Relaxed structures: amorphous As26Te50Se24

A learned potential made each cell by melting and quenching, and DFT then relaxed it at 0 K.

A cell of the glass, with its volume free (26 As, 24 Se and 50 Te atoms), relaxed in r2SCAN+rVV10:
100
Lattice="14.8821 0 0 0 14.8821 0 0 0 14.8821" pbc="T T T"
As 3.794 3.16 0.01
Te 12.04 0.167 0.092
Se 4.781 0.931 0.288
Te 13.089 12.017 0.441
Se 1.638 13.696 0.372
Se 8.152 14.366 0.402
Te 0.952 6.605 0.532
Te 1.327 2.631 0.718
Te 14.687 9.604 0.802
Te 10.05 10.857 1.273
Se 7.128 3.044 1.545
Te 11.839 6.528 1.524
Se 7.628 9.808 1.454
As 9.867 0.551 1.665
As 9.368 3.983 1.672
Te 4.658 7.747 1.664
As 14.828 13.206 2.049
Se 13.611 0.407 2.202
Te 8.402 6.394 2.172
Te 3.226 11.527 2.347
As 14.134 5.595 2.416
As 5.45 12.916 2.387
Se 10.223 13.625 3.217
Te 13.572 9.581 3.382
Te 5.368 5.797 3.64
As 10.459 7.018 3.726
Te 12.296 3.449 3.774
As 4.568 14.719 3.9
Te 1.114 0.625 4.271
Se 6.725 12.062 4.288
As 7.998 0.79 4.447
Te 14.672 7.252 4.379
As 3.193 8.176 4.398
As 11.465 0.141 4.783
Se 3.061 5.757 4.8
Se 6.751 2.783 4.976
Te 10.405 4.789 5.194
Te 2.678 13.398 5.179
As 14.369 3.701 5.445
Se 5.293 8.756 5.404
Te 9.288 9.763 5.426
As 6.373 14.101 5.523
Se 1.933 9.659 5.885
Te 12.456 12.822 5.938
Se 9.615 0.833 6.243
Te 14.277 1.254 6.462
Te 3.726 2.246 6.606
As 4.086 10.292 6.854
Te 8.915 11.981 7.011
Te 12.982 8.747 7.175
As 6.236 2.45 7.326
As 13.144 4.936 7.254
Te 10.291 8.013 7.319
Se 6.234 4.809 7.879
Te 12.029 2.692 8.244
Se 0.428 5.315 8.255
Se 7.212 8.252 8.295
Te 11.579 13.29 8.53
As 8.535 4.781 8.663
Se 4.018 8.835 8.83
Te 6.781 11.303 8.799
Se 2.029 11.743 8.91
Te 2.323 2.343 8.976
As 1.564 9.381 9.038
Te 7.384 14.029 9.279
Te 13.418 10.454 9.364
Te 13.979 14.494 9.656
Se 2.157 14.83 9.72
Te 8.698 2.493 10.056
Te 4.512 6.008 10.333
Te 10.243 9.585 10.265
As 7.848 8.383 10.526
Te 4.049 11.487 10.604
Te 6.027 2.12 10.652
Se 12.387 5.441 10.692
As 14.828 5.446 10.683
As 12.441 2.993 10.857
Te 8.576 5.877 11.027
Se 14.814 3.013 11.179
Te 13.528 8.551 11.441
Te 1.416 9.258 11.719
Se 8.071 14.104 11.741
Te 13.934 12.884 11.911
Te 10.663 13.348 11.911
Te 3.679 13.889 11.976
As 5.439 4.224 12.064
As 9.564 10.992 12.378
Se 3.293 3.205 12.556
Te 3.657 7.488 12.59
Te 5.584 12.17 13.404
Te 13.795 5.98 13.676
Te 0.587 0.64 13.791
Se 9.502 7.868 13.795
Te 10.001 3.78 13.989
As 10.996 9.727 13.954
As 7.403 9.097 14.059
Te 6.083 6.735 14.334
Te 12.645 3.151 14.402
As 7.05 1.568 14.531
Te 3.77 10.461 14.638

A cell of the glass, with its volume free (26 As, 24 Se and 50 Te atoms), relaxed in r2SCAN+rVV10:
100
Lattice="14.8539 0 0 0 14.8539 0 0 0 14.8539" pbc="T T T"
Te 12.049 14.852 0.035
Te 3.225 3.932 0.242
Te 11.224 3.941 0.157
Se 8.308 8.277 0.16
Se 9.986 11.598 0.211
As 13.268 2.323 0.283
As 13.245 7.306 0.324
Te 9.364 0.513 0.38
As 11.341 9.642 0.6
Se 13.376 11.021 0.553
As 1.788 8.713 0.708
Se 2.699 10.996 0.767
Te 2.707 1.304 0.878
Te 0.502 5.772 0.919
As 6.82 3.713 1.777
Se 0.565 13.732 1.787
Te 6.06 11.709 2.044
Te 6.503 9.011 2.058
Se 5.793 5.886 2.187
Se 14.08 2.298 2.577
As 14.286 10.356 2.69
As 1.539 11.752 2.725
Te 8.665 0.263 3.048
As 8.953 6.372 3.03
Se 10.905 9.369 2.989
Se 8.874 3.95 3.082
Te 2.103 7.991 3.35
As 12.661 0.582 3.424
Te 11.523 6.907 3.369
Se 4.429 14.335 3.364
As 4.775 1.849 3.691
Te 8.256 12.464 3.657
Te 2.634 4.941 4.137
Se 13.142 11.944 4.092
As 14.557 13.97 4.078
As 5.212 5.735 4.559
Te 4.62 8.392 4.659
Te 14.26 4.798 4.98
Se 2.884 2.451 5.066
Te 11.638 3.957 5.306
Se 8.219 6.43 5.33
Te 5.08 13.151 5.538
As 12.06 1.383 5.704
Se 14.259 8.54 5.876
Te 7.59 8.942 5.851
Te 5.712 2.331 6.161
Te 8.549 2.39 6.462
Te 1.625 11.199 6.497
Te 12.07 9.858 6.574
Se 14.153 1.571 6.852
Se 2.928 13.398 6.867
As 13.923 6.441 7.036
Te 14.081 13.887 7.14
Te 9.981 13.085 7.235
Te 3.292 9.302 7.706
Se 1.316 6.46 7.977
Te 6.048 10.94 8.025
Te 1.888 3.998 8.178
Te 9.685 6.041 8.312
Se 5.216 7.03 8.271
As 7.059 8.442 8.432
As 8.895 1.031 8.685
Te 11.213 8.43 8.724
As 12.024 13.678 8.873
Se 11.156 1.897 8.999
Te 8.489 11.846 9.209
Te 5.989 14.382 9.347
Te 5.489 3.694 9.402
Te 12.98 11.273 9.558
Te 3.664 1.066 9.668
Se 2.081 13.893 10.284
Te 2.373 9.887 10.37
Te 7.81 2.848 10.532
Te 0.976 2.977 10.595
Te 10.944 5.482 10.708
Te 14.056 0.534 10.858
As 11.442 1.321 11.376
Te 7.212 6.338 11.354
As 3.679 7.833 11.409
Se 10.465 14.006 11.399
As 7.218 0.255 11.552
Te 6.064 9.168 11.647
Te 0.574 6.643 11.702
Se 4.82 11.65 11.767
Te 9.987 9.251 11.896
Te 13.149 12.656 12.063
Te 4.247 3.846 12.41
As 9.55 6.758 12.597
As 2.373 13.689 12.645
Se 0.749 11.914 12.781
Te 5.293 0.716 13.248
Te 14.446 8.756 13.313
Te 6.406 12.911 13.331
As 0.051 4.7 13.415
Te 0.898 0.897 13.544
As 12.534 5.632 13.511
As 5.965 5.546 13.569
As 8.386 10.305 13.765
Te 3.983 8.372 14.026
Se 7.725 4.125 14.402

A cell of the glass, with its volume free (26 As, 24 Se and 50 Te atoms), relaxed in r2SCAN+rVV10:
100
Lattice="14.8748 0 0 0 14.8748 0 0 0 14.8748" pbc="T T T"
Te 6.506 12.383 0.443
As 11.595 6.772 0.629
Te 3.654 6.857 0.74
As 4.841 9.231 0.708
Te 11.429 4.147 0.829
Te 6.004 5.473 0.783
As 8.755 9.119 0.771
Te 9.17 13.196 0.841
Se 2.109 12.063 1.141
Te 3.565 2.718 1.167
Te 7.569 2.345 1.546
Te 1.791 0.638 1.837
As 14.381 2.037 1.805
Se 10.841 9.721 1.844
As 14.843 11.148 1.794
Te 14.46 6.562 2.104
Te 13.571 13.446 2.091
Te 5.186 13.941 2.318
As 3.715 10.754 2.478
Te 9.036 0.165 2.943
As 5.357 2.037 2.972
As 10.183 4.5 3.121
Te 0.521 4.128 3.19
Se 2.247 9.159 3.483
Te 6.031 4.645 3.625
Te 10.231 8.501 4.031
Te 11.326 2.285 4.11
Se 6.771 11.004 4.078
As 0.689 10.907 4.167
Te 3.716 5.944 4.452
Te 11.779 6.149 4.49
Te 10.571 12.824 4.52
Se 13.629 9.538 4.555
As 6.508 13.352 4.64
Te 13.328 13.901 4.936
Se 2.488 2.058 4.96
Te 7.326 7.643 4.993
Te 13.166 3.576 5.726
Se 4.445 13.214 5.882
Se 0.723 6.95 6.032
As 7.895 10.078 5.997
Te 6.878 1.524 6.209
Te 1.259 14.827 6.391
Te 5.019 7.13 6.595
As 2.264 3.651 6.712
As 14.434 8.971 6.789
As 5.925 4.013 6.883
Te 9.105 13.061 6.873
Te 9.402 4.942 6.967
As 4.706 0.34 7.23
Te 9.941 0.771 7.631
Se 12.034 10.945 7.652
Se 12.79 7.51 7.771
Se 6.253 10.239 7.769
Te 12.652 14.768 7.926
Te 11.541 3.634 8.21
Te 0.72 2.16 8.273
Se 4.118 3.356 8.303
Te 1.866 6.688 8.291
Te 0.738 12.572 8.288
As 7.546 4.254 8.751
Te 9.489 8.173 8.768
As 13.164 12.467 9.179
Te 6.376 14.45 9.164
Se 6.65 6.419 9.338
As 11.875 9.209 9.278
Te 7.9 10.264 9.743
Te 0.261 4.927 9.878
Te 2.719 10.194 10.152
Te 5.159 12.314 10.395
Se 2.488 0.255 10.482
Te 0.235 8.97 10.564
Te 13.267 1.528 10.933
As 10.661 1.13 11.137
As 10.659 13.508 11.082
As 4.242 1.852 11.211
Se 9.667 5.122 11.321
As 8.063 6.916 11.311
Te 2.529 5.587 11.435
Se 7.381 2.222 11.887
Te 4.411 8.824 11.86
Se 8.4 13.532 11.863
As 3.298 13.42 11.973
Se 3.014 3.418 12.642
Se 6.468 5.542 12.712
Te 13.643 3.554 12.805
Te 14.26 13.08 12.764
Te 14.53 10.312 13.009
As 8.356 4.025 13.104
Te 12.852 7.028 13.217
Te 11.513 10.376 13.176
Te 4.753 0.279 13.274
As 11.674 13.043 13.308
As 8.203 0.506 13.505
Se 10.484 1.362 13.537
Se 8.809 10.639 13.772
Se 3.56 10.287 13.859
Se 0.281 2.141 14.4
Te 0.552 6.564 14.386
Se 9.443 7.143 14.416

A cell of the glass, with its volume free (26 As, 24 Se and 50 Te atoms), relaxed in r2SCAN+rVV10:
100
Lattice="14.7947 0 0 0 14.7947 0 0 0 14.7947" pbc="T T T"
Se 0.466 13.097 0.403
As 11.429 1.77 0.467
Se 5.728 5.096 0.555
As 8.938 2.329 0.724
Te 1.298 6.571 0.667
Te 5.102 12.572 0.726
Te 13.12 10.032 0.942
Te 8.506 10.405 0.931
Se 5.295 8.53 1.107
As 7.835 6.162 1.193
Te 5.696 1.391 1.362
Te 11.346 7.937 1.443
As 3.468 10.064 1.393
As 3.491 14.7 1.696
Se 9.2 4.341 2.043
Se 10.105 12.033 2.124
Te 2.004 2.414 2.421
Te 14.706 4.886 2.362
As 8.268 13.556 2.485
Te 1.477 8.588 2.603
As 0.387 14.009 2.67
Te 12.484 2.078 2.85
Te 12.799 6.77 3.439
Te 12.618 14.109 3.39
Te 4.474 3.064 3.546
Se 7.639 6.671 3.566
As 7.289 9.079 3.669
Te 13.099 10.784 3.702
Se 9.426 0.446 3.831
Te 0.866 11.812 4.044
Se 3.706 14.079 4.152
Se 7.077 12.401 4.307
Te 2.958 7.173 4.723
As 7.372 0.864 5.079
Te 9.449 9.186 5.134
Te 0.324 1.219 5.34
Se 5.432 9.315 5.28
As 4.431 1.145 5.442
Te 7.657 3.457 5.539
Te 0.663 5.933 5.645
Te 11.73 4.202 5.651
Te 8.757 11.737 6.089
Te 2.388 2.362 6.726
As 6.35 7.809 6.935
Te 12.36 11.116 6.87
Te 4.47 5.999 7.097
As 8.261 0.103 7.274
Te 11.867 13.861 7.316
Te 11.896 6.294 7.421
Se 11.618 2.334 7.479
Te 1.424 9.578 7.486
Te 5.851 3.376 7.709
Te 2.601 12.954 7.679
Te 9.177 6.729 7.847
Te 14.416 14.722 7.776
As 0.299 7.268 7.9
Te 5.265 12.026 7.914
As 9.31 2.191 8.202
Se 6.354 0.757 8.555
As 14.29 10.904 8.702
As 2.005 5.859 9.071
Se 5.78 8.855 9.093
As 12.99 9 9.65
Te 8.643 9.651 9.563
Se 0.004 4.762 9.918
Te 8.62 5.141 10.081
Te 3.502 2.684 10.17
Te 8.153 12.37 10.206
Te 9.939 0.748 10.348
Te 2.281 13.787 10.263
As 5.362 6.758 10.441
As 5.458 12.832 10.419
Te 11.212 10.777 10.505
Te 2.849 7.475 10.963
As 0.909 2.917 11.138
As 11.923 6.015 11.121
Se 1.211 11.741 11.434
Te 7.76 1.911 11.67
Te 12.157 3.407 11.713
Te 14.573 8.635 11.709
Se 4.941 10.884 11.765
Se 9.707 6.617 11.859
Se 4.774 3.66 12.177
Te 13.525 0.076 12.25
Se 6.362 7.603 12.515
Se 12.932 7.097 13.002
As 3.143 11.872 13.048
As 8.309 12.109 13.042
Se 1.335 4.197 13.127
Te 10.005 10.069 13.288
Se 8.769 3.484 13.413
Te 2.662 0.65 13.467
Se 9.719 13.994 13.608
Te 12.085 12.958 13.655
Te 6.211 14.431 13.678
As 3.289 3.167 14.07
As 4.685 6.937 14.142
Se 2.325 9.842 14.099
As 0.19 0.602 14.423
Te 12.572 3.931 14.386

A cell of the glass, with its volume free (26 As, 24 Se and 50 Te atoms), relaxed in r2SCAN+rVV10:
100
Lattice="14.9574 0 0 0 14.9574 0 0 0 14.9574" pbc="T T T"
Te 7.992 7.29 0.216
Te 9.178 3.952 0.447
Te 14.075 11.489 0.473
As 10.898 13.49 0.668
Te 5.403 7.924 0.823
Te 5.036 12.74 0.759
Se 8.563 14.053 0.914
As 5.41 2.617 1.161
Se 1.705 14.305 1.291
Te 12.765 6.127 1.392
As 6.705 11.062 2.026
Se 3.229 2.419 2.171
Te 1.693 8.222 2.166
As 2.812 12.344 2.189
Te 13.905 8.403 2.47
Se 6.358 4.336 2.625
As 2.994 4.819 2.656
Se 10.876 12.453 2.844
Se 14.627 11.677 2.965
Se 10.868 1.509 3.331
Te 14.737 2.326 3.288
Se 5.262 9.807 3.47
As 12.999 13.415 3.495
As 12.35 3.404 3.727
Se 7.399 12.456 3.914
Te 10.905 9.328 4.11
Te 3.613 13.939 4.138
Se 1.137 4.856 4.209
As 4.661 4.177 4.347
Te 9.378 5.566 4.251
Se 7.388 1.05 4.59
Te 2.259 7.294 4.75
As 9.559 1.942 5.328
As 5.899 11.279 5.341
Te 5.261 6.516 5.425
Te 11.414 6.976 5.489
Te 0.49 0.804 5.559
Se 1.762 11.013 5.568
Te 10.405 11.255 6.032
Te 12.897 12.605 6
Te 7.561 4.929 6.243
Te 12.166 3.492 6.367
Se 4.363 1.269 6.494
Se 14.373 8.324 6.497
Te 7.595 9.494 6.5
As 3.287 12.605 6.473
Se 9.838 14.91 6.673
As 6.747 1.135 6.903
Te 14.75 2.875 7.315
As 1.511 9.542 7.483
Te 6.255 13.569 7.62
As 11.844 0.441 7.923
Se 1.79 14.046 7.938
Te 3.627 4.666 7.984
As 12.907 9.446 7.995
Te 4.113 10.274 8.634
As 3.665 0.432 8.757
Se 8.359 12.615 8.757
Te 14.716 5.953 8.924
Te 8.888 5.713 8.953
As 7.491 10.35 9.007
Te 14.875 11.048 8.988
Se 6.836 7.19 9.198
Se 11.708 13.296 9.22
Te 2.319 2.605 9.441
Te 10.875 2.072 9.845
Te 12.63 7.55 9.803
Te 9.991 9.91 9.876
Te 3.308 6.276 10.213
Te 8.336 1.059 10.308
As 4.422 11.745 10.719
Te 14.553 0 10.845
Se 6.406 3.933 10.774
Te 13.914 4.192 10.959
As 5.797 6.229 11.164
Te 0.86 9.168 11.284
As 12.031 14.198 11.434
Te 9.876 5.97 11.722
Te 8.811 13.836 11.933
Te 2.75 14.79 11.876
As 4.353 3.333 11.971
Te 2.078 11.54 12.03
Te 5.857 9.932 12.11
Te 9.352 8.668 12.216
Te 12.481 11.751 12.437
Te 5.233 0.914 12.527
As 14.256 1.737 12.795
As 14.84 5.673 13.039
Te 2.21 7.569 13.363
As 7.716 5.195 13.547
Te 1.751 2.202 13.557
Te 10.485 2.043 13.95
Se 12.777 6.699 13.871
As 8.339 0.53 13.951
Se 10.461 11.667 14.034
Te 3.898 9.762 14.083
Te 4.879 4.541 14.369
As 0.365 13.564 14.385
Se 13.579 0.271 14.609
Se 0.359 4.172 14.817

A cell of the glass, with its volume free (26 As, 24 Se and 50 Te atoms), relaxed in r2SCAN+rVV10:
100
Lattice="14.7154 0 0 0 14.7154 0 0 0 14.7154" pbc="T T T"
As 3.994 12.964 0.013
Se 5.196 0.418 0.165
Te 13.507 4.317 0.21
Te 11.732 6.957 0.698
Se 10.995 9.524 0.909
Te 8.872 0.968 1.242
Te 0.355 10.951 1.165
Se 11.739 13.266 1.272
Te 2.155 5.157 1.549
As 8.705 9.428 1.614
Se 5.381 7.619 1.675
As 6.624 14.198 1.852
Te 1.818 2.509 2.16
Se 3.271 8.629 2.187
Te 13.966 7.25 2.389
Se 8.557 11.705 2.382
Se 4.305 12.354 2.351
Te 5.523 3.834 2.639
Te 13.628 2.967 2.679
Se 8.142 6.186 3.144
As 10.739 12.28 3.25
Te 10.825 3.789 3.43
Te 2.003 13.232 3.351
As 5.764 6.262 3.696
Te 12.635 9.232 3.849
As 8.857 8.379 3.92
Se 5.968 0.419 3.967
Te 2.383 6.374 4.133
As 7.13 2.507 4.274
Se 9.895 14.335 4.252
Te 13.663 13.725 4.381
Se 6.682 9.248 4.509
Te 2.58 0.838 5
Se 2.922 4.254 5.5
Te 13.944 1.529 5.572
Te 11.382 2.692 5.887
Te 9.751 10.913 6.163
Te 13.703 8.534 6.316
As 1.601 10.854 6.261
As 5.783 2.848 6.383
Te 13.037 5.863 6.412
Te 10.321 6.427 6.408
Se 3.726 11.914 6.431
As 12.907 12.188 6.407
As 9.291 13.505 6.453
Se 3.792 7.97 6.555
As 7.219 10.319 6.618
Se 6.648 5.003 6.823
As 1.187 3.868 7.177
Te 2.942 14.347 7.498
Te 5.956 13.727 7.659
Te 11.535 14.046 7.813
Te 7.581 1.546 7.891
As 2.079 9.039 7.884
Te 0.218 12.223 8.067
As 3.776 6.193 8.219
As 10.369 8.397 8.194
Se 1.288 6.032 8.291
Te 7.72 8.368 8.335
Te 8.683 4.09 8.474
Te 2.762 2.447 8.734
As 3.927 9.921 9.269
Te 12.763 3.564 9.702
Te 10.467 1.994 9.834
Se 10.878 6.662 9.782
Se 11.748 11.782 9.912
As 9.266 11.924 10.027
Se 4.338 7.657 10.091
Te 6.182 12.811 10.23
Te 0.128 9.42 10.83
Te 14.159 14.701 10.902
Te 6.358 4.769 11.1
Te 2.354 11.007 11.194
Te 2.041 4.576 11.282
Te 5.11 1.737 11.427
Te 8.677 14.167 11.36
Se 3.486 14.295 11.405
As 13.778 2.452 11.837
Se 13.609 6.281 11.893
As 8.291 6.498 11.915
Te 11.96 10.183 12.042
As 1.615 0.913 12.131
As 11.446 7.379 12.086
Te 9.116 10.247 12.088
Se 10.081 4.834 12.235
Se 10.997 14.213 12.744
As 3.396 3.06 12.989
Te 2.422 6.83 13.015
As 0.052 7.984 13.117
Te 5.48 9.254 13.262
Te 5.141 4.984 13.643
Te 14.57 12.456 13.615
Te 11.862 2.355 13.704
Te 6.26 11.859 13.797
Te 7.781 2.429 13.861
Se 7.944 6.488 14.296
Te 0.948 0.137 14.54
As 9.373 4.473 14.53
Te 2.824 9.853 14.554
As 9.791 13.372 14.605
